Relaxed structures from a DFT study of gaseous ZnH(hmds); name: (bis(trimethylsilyl)amido)hydridozinc

They can include metastable forms and fragments. An ion may have rearranged or come apart. Learned potentials proposed many of the starting structures.

The neutral form of ZnH(hmds) (6 C, 19 H, 1 N, 2 Si and 1 Zn atoms, singlet), relaxed in ωB97X-D3(BJ):
29
pbc="F F F"
Zn -2.153 -1.392 -0.375
H -3.421 -2.211 -0.595
C 0.673 -0.518 2.566
Si 0.615 -1.159 0.806
C 0.252 -3.003 0.874
C 2.299 -0.898 0.026
N -0.633 -0.409 -0.11
Si -0.607 1.164 -0.804
C 0.413 1.219 -2.376
C 0.078 2.437 0.389
C -2.375 1.63 -1.246
H -0.293 -0.676 3.074
H 1.452 -1.034 3.151
H 0.891 0.561 2.593
H 0.235 -3.45 -0.135
H 1.021 -3.534 1.458
H -0.718 -3.215 1.358
H 2.326 -1.286 -1.004
H 3.08 -1.415 0.607
H 2.565 0.171 -0.009
H 0.027 0.502 -3.119
H 0.389 2.223 -2.83
H 1.465 0.962 -2.18
H 1.125 2.217 0.653
H 0.054 3.443 -0.06
H -0.507 2.464 1.322
H -2.815 0.929 -1.977
H -3.024 1.647 -0.354
H -2.415 2.631 -1.704

The cation of ZnH(hmds) (6 C, 19 H, 1 N, 2 Si and 1 Zn atoms, charge +1, doublet), relaxed in ωB97X-D3(BJ):
29
pbc="F F F"
Zn -2.194 -1.372 -0.304
H -3.467 -2.17 -0.47
C 0.493 -0.52 2.563
Si 0.725 -1.192 0.841
C 0.315 -3.004 0.735
C 2.374 -0.791 0.097
N -0.578 -0.368 -0.091
Si -0.586 1.275 -0.833
C 0.371 1.05 -2.413
C 0.189 2.47 0.354
C -2.383 1.645 -1.148
H -0.524 -0.689 2.948
H 1.193 -1.054 3.227
H 0.721 0.553 2.621
H 0.31 -3.37 -0.305
H 1.072 -3.593 1.276
H -0.657 -3.246 1.2
H 2.454 -1.158 -0.937
H 3.157 -1.294 0.688
H 2.593 0.287 0.108
H -0.047 0.254 -3.048
H 0.309 1.994 -2.981
H 1.432 0.835 -2.227
H 1.235 2.22 0.582
H 0.179 3.473 -0.103
H -0.376 2.531 1.297
H -2.842 0.937 -1.86
H -2.977 1.649 -0.219
H -2.49 2.647 -1.596

The anion of ZnH(hmds) (6 C, 19 H, 1 N, 2 Si and 1 Zn atoms, charge -1, doublet), relaxed in ωB97X-D3(BJ):
29
pbc="F F F"
Zn -2.402 -1.476 -0.145
H -3.102 -1.712 -1.606
C 0.673 -0.578 2.641
Si 0.589 -1.151 0.843
C 0.465 -3.031 0.876
C 2.289 -0.773 0.094
N -0.684 -0.458 -0.021
Si -0.684 1.061 -0.757
C 0.217 1.088 -2.418
C 0.126 2.407 0.304
C -2.437 1.665 -1.094
H -0.28 -0.803 3.146
H 1.488 -1.077 3.194
H 0.835 0.511 2.696
H 0.466 -3.437 -0.15
H 1.312 -3.477 1.425
H -0.472 -3.352 1.361
H 2.351 -1.16 -0.937
H 3.088 -1.253 0.687
H 2.498 0.308 0.06
H -0.235 0.345 -3.097
H 0.155 2.08 -2.9
H 1.282 0.831 -2.296
H 1.181 2.18 0.526
H 0.092 3.385 -0.208
H -0.405 2.505 1.265
H -2.971 0.968 -1.76
H -3.012 1.742 -0.157
H -2.422 2.661 -1.571
